Relaxed structures from a DFT study of O at the coincidence interface of Mo(110) with Ti-terminated TiN(111)

They can include metastable forms and reference structures, such as a clean host or a free molecule. Learned potentials proposed many of the starting structures, and made any amorphous part.

A periodic cell (Mo84N39OTi52), relaxed in r2SCAN with the first 40 atoms held:
176
Lattice="7.2762 2.5725 0 -1.819 12.8626 0 1.4082 1.3979 23.1221" pbc="T T T"
N 3.259 3.461 18.85
N 6.189 3.461 18.849
N 0.016 13.747 18.849
N 1.681 6.017 18.855
N 4.643 6.024 18.851
N 7.595 6.029 18.851
N 3.031 8.578 18.867
N 5.992 8.583 18.862
N 7.358 11.148 18.868
N 1.496 11.155 18.86
N 4.421 11.15 18.865
N 2.935 13.741 18.851
N 5.852 13.734 18.855
Ti 1.846 2.611 20.042
Ti 4.768 2.605 20.049
Ti 3.209 5.189 20.025
Ti 6.176 5.189 20.032
Ti 1.546 7.737 20.031
Ti 4.521 7.745 20.024
Ti 7.502 7.755 20.022
Ti 2.92 10.304 20.05
Ti 5.861 10.306 20.041
Ti -0.001 10.304 20.053
Ti 1.472 12.885 20.053
Ti 4.369 12.88 20.054
Ti 5.852 15.462 20.052
Mo 3.229 3.897 22.427
Mo 5.931 3.897 22.409
Mo 2.426 6.517 22.389
Mo 5.132 6.501 22.402
Mo 7.82 6.482 22.423
Mo 1.534 9.121 22.399
Mo 4.26 9.118 22.399
Mo 6.982 9.105 22.392
Mo 0.562 11.66 22.371
Mo 3.323 11.675 22.378
Mo 6.073 11.687 22.39
Mo -0.437 14.193 22.389
Mo 2.311 14.204 22.375
Mo 5.072 14.217 22.37
Mo 0.949 1.233 1.488
Mo 0.05 3.814 1.52
Mo 2.77 3.812 1.51
Mo 5.496 3.809 1.5
Mo 1.888 6.386 1.506
Mo 4.609 6.387 1.516
Mo 0.975 8.966 1.469
Mo 3.708 8.963 1.478
Mo 6.439 8.961 1.489
Mo 0.047 11.534 1.464
Mo 2.78 11.537 1.461
Mo 5.516 11.54 1.464
Mo 1.86 14.098 1.48
Mo 4.591 14.1 1.468
Mo 1.873 2.519 3.715
Mo 4.597 2.518 3.705
Mo 0.96 5.095 3.714
Mo 3.69 5.093 3.717
Mo 6.421 5.09 3.716
Mo 0.049 7.669 3.703
Mo 2.777 7.669 3.707
Mo 5.504 7.67 3.712
Mo -0.856 10.239 3.692
Mo 1.872 10.24 3.694
Mo 4.599 10.242 3.696
Mo 0.958 12.809 3.695
Mo 3.688 12.812 3.692
Mo 5.503 15.383 3.702
Mo 0.969 1.224 5.937
Mo 0.045 3.799 5.94
Mo 2.776 3.796 5.941
Mo 5.508 3.798 5.946
Mo 1.861 6.376 5.933
Mo 4.593 6.371 5.938
Mo 0.953 8.948 5.93
Mo 3.684 8.95 5.93
Mo 6.41 8.95 5.93
Mo 0.047 11.521 5.929
Mo 2.773 11.523 5.928
Mo 5.5 11.522 5.924
Mo 1.874 14.09 5.939
Mo 4.602 14.092 5.931
Mo 6.439 5.059 8.146
Mo 0.017 7.662 8.142
Mo 2.748 7.654 8.137
Mo -0.858 10.234 8.136
Mo 1.863 10.232 8.13
Mo 4.571 10.231 8.137
Mo 1.878 2.507 8.174
Mo 4.612 2.511 8.169
Mo 0.933 5.074 8.153
Mo 3.673 5.079 8.166
Mo 5.483 7.649 8.158
Mo 0.97 12.813 8.159
Mo 3.695 12.81 8.15
Mo 5.52 15.378 8.166
Mo 4.668 6.268 10.283
Mo 1.022 1.256 10.396
Mo 2.773 3.794 10.387
Mo 5.548 3.806 10.394
Mo 1.718 6.331 10.354
Mo 7.311 6.35 10.379
Mo 3.573 8.921 10.383
Mo 6.325 8.917 10.369
Mo 0.833 8.975 10.386
Mo 2.789 11.545 10.352
Mo 5.447 11.519 10.38
Mo 0.104 11.565 10.361
Mo 1.949 14.133 10.391
Mo 4.676 14.132 10.373
O 3.271 7.067 11.563
Ti 1.813 2.609 12.719
Ti 4.702 2.606 12.726
Ti 0.348 5.187 12.74
Ti 3.273 5.232 12.716
Ti 6.19 5.18 12.728
Ti 1.421 12.878 12.732
Ti 4.363 12.874 12.745
Ti 5.787 15.452 12.726
Ti 1.721 7.754 12.782
Ti 4.673 7.774 12.798
Ti 0.051 10.292 12.762
Ti 3.028 10.324 12.774
Ti 6.024 10.31 12.768
N 3.258 1.744 13.926
N 1.784 4.335 13.913
N 4.692 4.331 13.916
N 7.618 4.32 13.919
N 0.236 6.91 13.925
N 6.13 6.91 13.924
N 1.581 9.47 13.937
N 4.549 9.479 13.931
N 0.01 12.026 13.932
N 2.949 12.033 13.932
N 5.898 12.033 13.935
N 4.357 14.599 13.927
N 3.177 6.911 14.023
Ti 3.223 3.472 15.123
Ti 6.152 3.461 15.121
Ti 7.573 6.038 15.128
Ti 6.04 8.621 15.148
Ti 1.516 11.179 15.136
Ti 4.467 11.178 15.14
Ti 2.912 13.746 15.124
Ti 5.847 13.745 15.128
Ti -0.018 13.75 15.122
Ti 1.696 6.042 15.159
Ti 4.653 6.038 15.153
Ti 0.143 8.613 15.152
Ti 3.089 8.63 15.163
N 1.795 2.601 16.383
N 4.72 2.601 16.385
N 3.202 5.169 16.389
N 6.141 5.17 16.386
N 1.629 7.746 16.403
N 4.587 7.745 16.398
N 7.531 7.741 16.391
N 0.067 10.318 16.401
N 3.009 10.321 16.407
N 5.959 10.317 16.401
N 1.476 12.89 16.395
N 4.408 12.89 16.399
N 5.827 15.461 16.389
Ti 3.124 6.875 17.646
Ti 6.079 6.881 17.649
Ti 1.751 4.308 17.651
Ti 4.694 4.312 17.653
Ti 7.631 4.316 17.652
Ti 1.563 9.441 17.655
Ti 4.505 9.441 17.653
Ti 7.449 9.444 17.652
Ti 0.047 12.021 17.653
Ti 2.974 12.018 17.652
Ti 5.903 12.016 17.651
Ti 1.47 14.603 17.655
Ti 4.398 14.6 17.655

A periodic cell (Mo83N39OTi52), relaxed in r2SCAN with the first 40 atoms held:
175
Lattice="7.2762 2.5725 0 -1.819 12.8626 0 1.4082 1.3979 23.1221" pbc="T T T"
N 3.259 3.461 18.85
N 6.189 3.461 18.849
N 0.016 13.747 18.849
N 1.681 6.017 18.855
N 4.643 6.024 18.851
N 7.595 6.029 18.851
N 3.031 8.578 18.867
N 5.992 8.583 18.862
N 7.358 11.148 18.868
N 1.496 11.155 18.86
N 4.421 11.15 18.865
N 2.935 13.741 18.851
N 5.852 13.734 18.855
Ti 1.846 2.611 20.042
Ti 4.768 2.605 20.049
Ti 3.209 5.189 20.025
Ti 6.176 5.189 20.032
Ti 1.546 7.737 20.031
Ti 4.521 7.745 20.024
Ti 7.502 7.755 20.022
Ti 2.92 10.304 20.05
Ti 5.861 10.306 20.041
Ti -0.001 10.304 20.053
Ti 1.472 12.885 20.053
Ti 4.369 12.88 20.054
Ti 5.852 15.462 20.052
Mo 3.229 3.897 22.427
Mo 5.931 3.897 22.409
Mo 2.426 6.517 22.389
Mo 5.132 6.501 22.402
Mo 7.82 6.482 22.423
Mo 1.534 9.121 22.399
Mo 4.26 9.118 22.399
Mo 6.982 9.105 22.392
Mo 0.562 11.66 22.371
Mo 3.323 11.675 22.378
Mo 6.073 11.687 22.39
Mo -0.437 14.193 22.389
Mo 2.311 14.204 22.375
Mo 5.072 14.217 22.37
Mo 0.973 1.251 1.498
Mo 0.076 3.831 1.529
Mo 2.794 3.83 1.519
Mo 5.519 3.827 1.509
Mo 1.913 6.404 1.512
Mo 4.633 6.405 1.522
Mo 0.996 8.982 1.474
Mo 3.732 8.98 1.484
Mo 6.464 8.977 1.494
Mo 0.068 11.551 1.47
Mo 2.8 11.555 1.468
Mo 5.536 11.556 1.471
Mo 1.883 14.116 1.488
Mo 4.614 14.117 1.476
Mo 1.915 2.546 3.734
Mo 4.637 2.55 3.721
Mo 1.003 5.124 3.728
Mo 3.733 5.122 3.732
Mo 6.462 5.122 3.731
Mo 0.089 7.699 3.715
Mo 2.819 7.699 3.719
Mo 5.548 7.698 3.725
Mo -0.816 10.27 3.705
Mo 1.914 10.27 3.701
Mo 4.643 10.269 3.704
Mo 0.996 12.84 3.716
Mo 3.728 12.843 3.712
Mo 5.544 15.413 3.717
Mo 1.018 8.995 5.938
Mo 3.748 9 5.95
Mo 0.111 11.567 5.949
Mo 2.841 11.567 5.933
Mo 5.572 11.572 5.943
Mo 1.016 1.273 5.963
Mo 0.106 3.844 5.963
Mo 2.833 3.842 5.972
Mo 5.566 3.836 5.973
Mo 1.926 6.419 5.957
Mo 4.654 6.418 5.959
Mo 6.478 8.991 5.95
Mo 1.925 14.129 5.968
Mo 4.661 14.139 5.951
Mo 1.941 10.31 8.143
Mo 4.676 10.287 8.145
Mo 1.943 2.552 8.203
Mo 4.682 2.567 8.193
Mo 1.016 5.135 8.187
Mo 3.746 5.134 8.192
Mo 6.483 5.126 8.195
Mo 0.122 7.727 8.165
Mo 2.83 7.715 8.163
Mo 5.567 7.71 8.173
Mo -0.77 10.285 8.173
Mo 1.05 12.855 8.187
Mo 3.783 12.872 8.159
Mo 5.618 15.415 8.209
Mo 2.921 11.619 10.331
Mo 5.6 11.602 10.349
Mo 1.072 1.259 10.398
Mo 2.825 3.823 10.402
Mo 5.59 3.824 10.41
Mo 1.88 6.401 10.376
Mo 4.619 6.377 10.387
Mo 7.357 6.377 10.39
Mo 3.773 8.967 10.384
Mo 6.461 8.983 10.397
Mo 1.084 9.128 10.41
Mo 2.006 14.158 10.376
Mo 4.792 14.17 10.378
O 1.373 11.026 11.569
Ti 1.81 2.586 12.709
Ti 4.7 2.596 12.726
Ti 0.331 5.173 12.733
Ti 3.263 5.177 12.727
Ti 6.176 5.18 12.725
Ti 1.659 7.726 12.746
Ti 4.645 7.748 12.748
Ti 1.42 12.834 12.668
Ti 4.355 12.88 12.725
Ti 5.744 15.479 12.732
Ti -0.002 10.303 12.75
Ti 2.967 10.272 12.757
Ti 5.966 10.304 12.772
N 3.251 1.723 13.909
N 1.768 4.325 13.91
N 4.688 4.322 13.918
N 7.609 4.32 13.921
N 0.199 6.894 13.921
N 3.157 6.905 13.909
N 6.11 6.905 13.911
N 1.538 9.456 13.937
N 4.519 9.46 13.929
N -0.014 12.027 13.886
N 2.926 12.014 13.919
N 5.866 12.017 13.942
N 4.343 14.59 13.931
Ti 3.216 3.459 15.121
Ti 6.139 3.459 15.126
Ti 1.691 6.041 15.129
Ti 4.63 6.04 15.127
Ti 7.567 6.034 15.126
Ti 0.117 8.593 15.146
Ti 3.079 8.601 15.142
Ti 6.019 8.612 15.133
Ti 1.492 11.17 15.134
Ti 4.443 11.165 15.134
Ti -0.025 13.739 15.112
Ti 2.898 13.744 15.119
Ti 5.829 13.734 15.124
N 1.788 2.595 16.378
N 4.714 2.596 16.384
N 3.191 5.167 16.379
N 6.131 5.17 16.381
N 1.62 7.738 16.39
N 4.571 7.738 16.387
N 7.524 7.738 16.383
N 0.054 10.31 16.397
N 2.994 10.31 16.395
N 5.943 10.309 16.395
N 1.47 12.883 16.387
N 4.396 12.882 16.392
N 5.822 15.458 16.385
Ti 1.746 4.309 17.647
Ti 4.689 4.312 17.649
Ti 3.117 6.873 17.642
Ti 6.072 6.878 17.643
Ti 1.557 9.437 17.648
Ti 4.498 9.437 17.647
Ti 7.445 9.438 17.645
Ti 2.97 12.016 17.648
Ti 5.899 12.015 17.649
Ti 1.465 14.6 17.649
Ti 4.395 14.597 17.648
Ti 7.63 4.313 17.65
Ti 0.044 12.021 17.651

A slab (Mo84N39OTi52, net moment 6.6 μB), relaxed in r2SCAN with the first 40 atoms held:
176
Lattice="7.2762 2.5725 0 -1.819 12.8626 0 0 0 33.65" pbc="T T F"
N 1.835 0.884 12.577
N 0.319 3.456 12.578
N 3.259 3.461 12.578
N 6.189 3.461 12.577
N 1.681 6.017 12.583
N 4.643 6.024 12.578
N 0.082 8.575 12.595
N 3.031 8.578 12.595
N 5.992 8.583 12.59
N -1.424 11.161 12.583
N 1.496 11.155 12.588
N 4.421 11.15 12.592
N 2.935 13.741 12.579
Ti 1.846 2.611 13.77
Ti 4.768 2.605 13.777
Ti 0.226 5.182 13.75
Ti 3.209 5.189 13.752
Ti 6.176 5.189 13.76
Ti 1.546 7.737 13.759
Ti 4.521 7.745 13.751
Ti -0.001 10.304 13.781
Ti 2.92 10.304 13.777
Ti 5.861 10.306 13.769
Ti -1.424 12.889 13.78
Ti 1.472 12.885 13.781
Ti 4.369 12.88 13.781
Mo 1.382 1.33 16.116
Mo 5.931 3.897 16.137
Mo -0.294 6.532 16.12
Mo 2.426 6.517 16.117
Mo 5.132 6.501 16.129
Mo -1.203 9.114 16.118
Mo 1.534 9.121 16.127
Mo 4.26 9.118 16.127
Mo 0.562 11.66 16.099
Mo 3.323 11.675 16.106
Mo 2.311 14.204 16.103
Mo 5.072 14.217 16.098
Mo 0.544 3.909 16.151
Mo 3.229 3.897 16.155
O 1.562 11.182 5.366
Ti 0.148 10.348 6.435
Ti 2.991 10.354 6.429
Ti 1.509 12.834 6.431
Ti 1.802 2.587 6.511
Ti 4.722 2.588 6.509
Ti 0.254 5.175 6.495
Ti 3.189 5.174 6.501
Ti 6.13 5.178 6.497
Ti 1.649 7.726 6.522
Ti 4.572 7.765 6.507
Ti 5.972 10.344 6.519
Ti -1.444 12.908 6.525
Ti 4.482 12.906 6.535
N 0.342 1.749 7.645
N 3.279 1.748 7.637
N 1.74 4.315 7.634
N 4.679 4.316 7.633
N 0.189 6.889 7.638
N 3.139 6.887 7.643
N 6.075 6.891 7.629
N 1.591 9.458 7.631
N 4.537 9.458 7.633
N 0.055 12.033 7.635
N 2.995 12.034 7.636
N 5.927 12.026 7.648
N 4.392 14.607 7.654
Ti 1.536 11.17 8.847
Ti 1.834 0.891 8.857
Ti 0.288 3.457 8.851
Ti 3.227 3.465 8.855
Ti 6.164 3.457 8.858
Ti 1.682 6.03 8.855
Ti 4.624 6.033 8.852
Ti 0.126 8.602 8.858
Ti 3.085 8.603 8.856
Ti 6.022 8.596 8.854
Ti -1.398 11.161 8.864
Ti 4.471 11.153 8.857
Ti 2.931 13.754 8.857
N 1.789 2.6 10.114
N 4.722 2.599 10.118
N 0.241 5.168 10.116
N 3.187 5.169 10.116
N 6.128 5.173 10.115
N 1.626 7.74 10.117
N 4.571 7.739 10.115
N 0.081 10.31 10.123
N 3.016 10.309 10.123
N 5.958 10.31 10.12
N -1.438 12.889 10.119
N 1.489 12.887 10.12
N 4.42 12.883 10.119
Ti 0.355 1.741 11.386
Ti 3.289 1.741 11.387
Ti 1.743 4.31 11.379
Ti 4.691 4.313 11.383
Ti 0.169 6.87 11.377
Ti 3.117 6.873 11.374
Ti 6.07 6.878 11.377
Ti 1.563 9.44 11.375
Ti 4.5 9.439 11.378
Ti 0.051 12.023 11.379
Ti 2.977 12.019 11.377
Ti 5.905 12.017 11.382
Ti 4.4 14.6 11.385
Mo 2.362 2.641 18.342
Mo 5.093 2.641 18.331
Mo 0.578 7.797 18.343
Mo -0.346 10.374 18.319
Mo 2.39 10.373 18.323
Mo 5.124 10.371 18.331
Mo -1.272 12.935 18.322
Mo 1.461 12.94 18.317
Mo 4.195 12.944 18.316
Mo -0.368 2.645 18.351
Mo 1.465 5.224 18.371
Mo 4.184 5.221 18.363
Mo 3.304 7.796 18.357
Mo 6.023 7.797 18.369
Mo 1.462 1.359 20.56
Mo 0.561 3.931 20.572
Mo 3.287 3.93 20.57
Mo 6.012 3.93 20.565
Mo -0.352 6.513 20.57
Mo 2.378 6.51 20.572
Mo 5.108 6.507 20.573
Mo -1.256 9.083 20.556
Mo 1.471 9.085 20.561
Mo 4.197 9.086 20.565
Mo 0.56 11.652 20.552
Mo 3.291 11.654 20.553
Mo 2.373 14.223 20.556
Mo 5.105 14.224 20.553
Mo -0.35 2.649 22.802
Mo 2.379 2.648 22.799
Mo 5.108 2.648 22.796
Mo 1.469 5.223 22.801
Mo 4.198 5.223 22.802
Mo 0.559 7.796 22.798
Mo 3.288 7.796 22.8
Mo 6.017 7.796 22.8
Mo -0.351 10.367 22.791
Mo 2.377 10.368 22.793
Mo 5.106 10.368 22.796
Mo -1.259 12.938 22.794
Mo 1.468 12.938 22.792
Mo 4.196 12.939 22.791
Mo 1.47 1.361 25.036
Mo 0.56 3.934 25.041
Mo 3.29 3.934 25.039
Mo 6.018 3.933 25.038
Mo -0.352 6.51 25.04
Mo 2.377 6.509 25.041
Mo 5.107 6.508 25.041
Mo -1.261 9.083 25.035
Mo 1.467 9.084 25.037
Mo 4.195 9.083 25.038
Mo 0.559 11.654 25.032
Mo 3.287 11.655 25.033
Mo 2.379 14.225 25.034
Mo 5.107 14.226 25.033
Mo -0.346 2.65 27.163
Mo 2.382 2.649 27.163
Mo 5.11 2.649 27.162
Mo 1.47 5.223 27.163
Mo 4.2 5.223 27.163
Mo 0.556 7.796 27.162
Mo 3.286 7.796 27.163
Mo 6.016 7.796 27.163
Mo -0.353 10.368 27.161
Mo 2.375 10.368 27.161
Mo 5.103 10.369 27.162
Mo -1.258 12.939 27.161
Mo 1.469 12.939 27.161
Mo 4.196 12.939 27.161

A slab (Mo84N39OTi52, net moment 7.5 μB), relaxed in r2SCAN with the first 40 atoms held:
176
Lattice="7.2762 2.5725 0 -1.819 12.8626 0 0 0 33.65" pbc="T T F"
N 1.835 0.884 12.577
N 0.319 3.456 12.578
N 3.259 3.461 12.578
N 6.189 3.461 12.577
N 1.681 6.017 12.583
N 4.643 6.024 12.578
N 0.082 8.575 12.595
N 3.031 8.578 12.595
N 5.992 8.583 12.59
N -1.424 11.161 12.583
N 1.496 11.155 12.588
N 4.421 11.15 12.592
N 2.935 13.741 12.579
Ti 1.846 2.611 13.77
Ti 4.768 2.605 13.777
Ti 0.226 5.182 13.75
Ti 3.209 5.189 13.752
Ti 6.176 5.189 13.76
Ti 1.546 7.737 13.759
Ti 4.521 7.745 13.751
Ti -0.001 10.304 13.781
Ti 2.92 10.304 13.777
Ti 5.861 10.306 13.769
Ti -1.424 12.889 13.78
Ti 1.472 12.885 13.781
Ti 4.369 12.88 13.781
Mo 1.382 1.33 16.116
Mo 5.931 3.897 16.137
Mo -0.294 6.532 16.12
Mo 2.426 6.517 16.117
Mo 5.132 6.501 16.129
Mo -1.203 9.114 16.118
Mo 1.534 9.121 16.127
Mo 4.26 9.118 16.127
Mo 0.562 11.66 16.099
Mo 3.323 11.675 16.106
Mo 2.311 14.204 16.103
Mo 5.072 14.217 16.098
Mo 0.544 3.909 16.151
Mo 3.229 3.897 16.155
O 5.919 12.032 5.313
Ti 0.031 10.281 6.445
Ti 5.972 10.409 6.438
Ti 4.513 12.843 6.439
Ti 1.798 2.608 6.497
Ti 4.747 2.592 6.501
Ti 0.249 5.195 6.501
Ti 3.195 5.177 6.494
Ti 6.134 5.184 6.498
Ti 1.645 7.74 6.516
Ti 4.593 7.767 6.501
Ti 3.016 10.315 6.522
Ti -1.433 12.901 6.515
Ti 1.512 12.876 6.505
N 0.344 1.75 7.633
N 3.284 1.738 7.627
N 1.742 4.32 7.628
N 4.683 4.316 7.627
N 0.188 6.894 7.635
N 3.141 6.889 7.628
N 6.077 6.897 7.63
N 1.578 9.455 7.636
N 4.529 9.467 7.629
N 0.051 12.028 7.631
N 2.991 12.028 7.636
N 4.398 14.597 7.636
N 5.926 12.031 7.769
Ti 0.292 3.464 8.848
Ti 3.233 3.454 8.847
Ti 4.625 6.033 8.846
Ti 6.013 8.615 8.841
Ti 1.515 11.158 8.843
Ti 2.948 13.735 8.842
Ti 1.827 0.891 8.852
Ti 6.167 3.468 8.854
Ti 1.692 6.025 8.854
Ti 0.152 8.584 8.871
Ti 3.075 8.588 8.854
Ti -1.404 11.194 8.867
Ti 4.449 11.155 8.868
N 1.791 2.601 10.113
N 4.725 2.598 10.112
N 0.241 5.17 10.11
N 3.188 5.167 10.112
N 6.128 5.173 10.111
N 1.627 7.734 10.123
N 4.573 7.741 10.113
N 0.079 10.312 10.128
N 3.01 10.307 10.123
N 5.955 10.306 10.125
N -1.44 12.893 10.12
N 1.491 12.885 10.115
N 4.417 12.886 10.123
Ti 0.355 1.741 11.384
Ti 3.289 1.743 11.385
Ti 1.745 4.308 11.379
Ti 4.689 4.314 11.382
Ti 0.167 6.865 11.378
Ti 3.116 6.874 11.375
Ti 6.07 6.876 11.373
Ti 1.565 9.443 11.383
Ti 4.503 9.436 11.382
Ti 0.052 12.024 11.385
Ti 2.975 12.023 11.383
Ti 5.905 12.016 11.377
Ti 4.396 14.601 11.386
Mo 2.362 2.641 18.341
Mo 5.093 2.641 18.331
Mo 0.579 7.796 18.343
Mo -0.345 10.373 18.318
Mo 2.39 10.373 18.323
Mo 5.124 10.371 18.331
Mo -1.271 12.934 18.322
Mo 1.461 12.939 18.317
Mo 4.196 12.944 18.316
Mo -0.367 2.644 18.351
Mo 1.466 5.224 18.371
Mo 4.185 5.221 18.363
Mo 3.304 7.796 18.357
Mo 6.024 7.797 18.369
Mo 1.463 1.358 20.56
Mo 0.561 3.931 20.572
Mo 3.288 3.929 20.569
Mo 6.013 3.93 20.565
Mo -0.351 6.512 20.569
Mo 2.378 6.51 20.572
Mo 5.109 6.506 20.572
Mo -1.255 9.083 20.556
Mo 1.472 9.084 20.56
Mo 4.198 9.085 20.565
Mo 0.561 11.652 20.552
Mo 3.292 11.653 20.553
Mo 2.374 14.222 20.556
Mo 5.105 14.223 20.553
Mo -0.349 2.648 22.801
Mo 2.38 2.648 22.799
Mo 5.109 2.647 22.795
Mo 1.47 5.222 22.8
Mo 4.199 5.222 22.802
Mo 0.56 7.795 22.798
Mo 3.289 7.795 22.799
Mo 6.018 7.795 22.8
Mo -0.35 10.366 22.79
Mo 2.378 10.367 22.793
Mo 5.107 10.368 22.796
Mo -1.258 12.937 22.793
Mo 1.47 12.937 22.792
Mo 4.198 12.938 22.791
Mo 1.472 1.36 25.035
Mo 0.561 3.933 25.04
Mo 3.291 3.932 25.038
Mo 6.02 3.932 25.037
Mo -0.351 6.509 25.039
Mo 2.379 6.508 25.04
Mo 5.108 6.506 25.04
Mo -1.26 9.082 25.034
Mo 1.468 9.082 25.036
Mo 4.196 9.082 25.037
Mo 0.561 11.652 25.032
Mo 3.288 11.654 25.033
Mo 2.38 14.223 25.034
Mo 5.108 14.225 25.032
Mo -0.344 2.648 27.162
Mo 2.383 2.648 27.162
Mo 5.111 2.647 27.161
Mo 1.472 5.222 27.162
Mo 4.202 5.221 27.162
Mo 0.558 7.795 27.161
Mo 3.288 7.794 27.162
Mo 6.018 7.794 27.162
Mo -0.352 10.367 27.16
Mo 2.376 10.367 27.16
Mo 5.104 10.367 27.161
Mo -1.256 12.937 27.161
Mo 1.47 12.938 27.159
Mo 4.197 12.938 27.16

A slab (Mo84N39OTi52, net moment 8.1 μB), relaxed in r2SCAN with the first 40 atoms held:
176
Lattice="7.2762 2.5725 0 -1.819 12.8626 0 0 0 33.65" pbc="T T F"
N 1.835 0.884 12.577
N 0.319 3.456 12.578
N 3.259 3.461 12.578
N 6.189 3.461 12.577
N 1.681 6.017 12.583
N 4.643 6.024 12.578
N 0.082 8.575 12.595
N 3.031 8.578 12.595
N 5.992 8.583 12.59
N -1.424 11.161 12.583
N 1.496 11.155 12.588
N 4.421 11.15 12.592
N 2.935 13.741 12.579
Ti 1.846 2.611 13.77
Ti 4.768 2.605 13.777
Ti 0.226 5.182 13.75
Ti 3.209 5.189 13.752
Ti 6.176 5.189 13.76
Ti 1.546 7.737 13.759
Ti 4.521 7.745 13.751
Ti -0.001 10.304 13.781
Ti 2.92 10.304 13.777
Ti 5.861 10.306 13.769
Ti -1.424 12.889 13.78
Ti 1.472 12.885 13.781
Ti 4.369 12.88 13.781
Mo 1.382 1.33 16.116
Mo 5.931 3.897 16.137
Mo -0.294 6.532 16.12
Mo 2.426 6.517 16.117
Mo 5.132 6.501 16.129
Mo -1.203 9.114 16.118
Mo 1.534 9.121 16.127
Mo 4.26 9.118 16.127
Mo 0.562 11.66 16.099
Mo 3.323 11.675 16.106
Mo 2.311 14.204 16.103
Mo 5.072 14.217 16.098
Mo 0.544 3.909 16.151
Mo 3.229 3.897 16.155
Ti 1.795 2.604 6.5
Ti 4.732 2.603 6.501
Ti 0.252 5.179 6.499
Ti 3.193 5.178 6.499
Ti 6.132 5.177 6.5
Ti 1.647 7.751 6.501
Ti 4.588 7.751 6.5
Ti 0.105 10.322 6.502
Ti 3.043 10.323 6.502
Ti 5.983 10.323 6.502
Ti -1.427 12.893 6.501
Ti 1.509 12.893 6.502
Ti 4.445 12.894 6.502
N 0.342 1.745 7.635
N 3.278 1.745 7.637
N 1.742 4.319 7.634
N 4.68 4.319 7.634
N 0.196 6.888 7.636
N 3.137 6.89 7.635
N 6.078 6.891 7.634
N 1.591 9.459 7.639
N 4.531 9.46 7.638
N 0.055 12.033 7.64
N 2.991 12.032 7.641
N 5.929 12.031 7.64
N 4.395 14.606 7.639
Ti 1.824 0.884 8.855
Ti 0.289 3.459 8.851
Ti 3.228 3.459 8.852
Ti 6.165 3.458 8.854
Ti 1.683 6.029 8.852
Ti 4.625 6.031 8.851
Ti 0.136 8.598 8.857
Ti 3.076 8.599 8.855
Ti 6.017 8.601 8.854
Ti -1.401 11.171 8.857
Ti 1.536 11.17 8.858
Ti 4.473 11.169 8.858
Ti 2.94 13.745 8.857
N 1.789 2.6 10.114
N 4.723 2.6 10.116
N 0.242 5.168 10.114
N 3.186 5.169 10.113
N 6.127 5.171 10.113
N 1.625 7.738 10.118
N 4.571 7.739 10.116
N 0.079 10.311 10.122
N 3.017 10.31 10.122
N 5.957 10.31 10.121
N -1.441 12.889 10.118
N 1.49 12.887 10.12
N 4.422 12.885 10.121
Ti 0.354 1.743 11.386
Ti 3.289 1.742 11.386
Ti 1.744 4.31 11.38
Ti 4.69 4.313 11.383
Ti 0.168 6.868 11.377
Ti 3.118 6.873 11.375
Ti 6.07 6.878 11.377
Ti 1.562 9.44 11.381
Ti 4.5 9.439 11.379
Ti 0.05 12.024 11.383
Ti 2.976 12.02 11.382
Ti 5.905 12.016 11.381
Ti 4.4 14.601 11.385
Mo -0.368 2.644 18.347
Mo 2.362 2.638 18.343
Mo 5.093 2.64 18.33
Mo 0.578 7.797 18.343
Mo -0.346 10.373 18.319
Mo 2.389 10.373 18.326
Mo 5.123 10.371 18.33
Mo -1.272 12.932 18.322
Mo 1.463 12.938 18.315
Mo 4.195 12.942 18.318
Mo 1.464 5.222 18.367
Mo 4.184 5.22 18.365
Mo 3.303 7.796 18.356
Mo 6.023 7.797 18.369
Mo 1.464 1.357 20.555
Mo 0.56 3.929 20.57
Mo 3.286 3.928 20.564
Mo 6.012 3.926 20.564
Mo -0.354 6.509 20.566
Mo 2.377 6.511 20.572
Mo 5.106 6.505 20.567
Mo -1.256 9.081 20.56
Mo 1.471 9.083 20.561
Mo 4.196 9.086 20.567
Mo 0.56 11.65 20.557
Mo 3.291 11.652 20.556
Mo 2.373 14.217 20.558
Mo 5.104 14.221 20.553
Mo -0.352 2.648 22.792
Mo 2.377 2.642 22.796
Mo 5.103 2.645 22.787
Mo 1.47 5.221 22.793
Mo 4.198 5.219 22.799
Mo 0.56 7.801 22.803
Mo 3.291 7.791 22.795
Mo 6.018 7.795 22.799
Mo -0.352 10.363 22.786
Mo 2.377 10.364 22.796
Mo 5.105 10.368 22.8
Mo -1.265 12.929 22.796
Mo 1.468 12.931 22.799
Mo 4.196 12.935 22.794
Mo 1.462 1.36 25.018
Mo 0.561 3.928 25.032
Mo 3.284 3.929 25.03
Mo 6.015 3.925 25.03
Mo -0.345 6.504 25.03
Mo 2.382 6.503 25.034
Mo 5.11 6.5 25.037
Mo -1.258 9.089 25.05
Mo 1.476 9.069 25.024
Mo 4.196 9.077 25.047
Mo 2.382 14.215 25.047
Mo 5.114 14.225 25.013
Mo 0.563 11.642 25.052
Mo 3.291 11.649 25.052
Mo 5.105 2.646 27.136
Mo -0.382 10.353 27.146
Mo -0.344 2.633 27.156
Mo 2.373 2.64 27.164
Mo 1.483 5.226 27.158
Mo 4.203 5.218 27.159
Mo 0.601 7.794 27.17
Mo 3.291 7.813 27.166
Mo 6.036 7.782 27.172
Mo 5.207 10.289 27.151
Mo 2.41 10.36 27.245
Mo -1.27 12.918 27.16
Mo 4.182 12.92 27.246
Mo 1.392 12.978 27.195
O 2.768 12.008 28.376
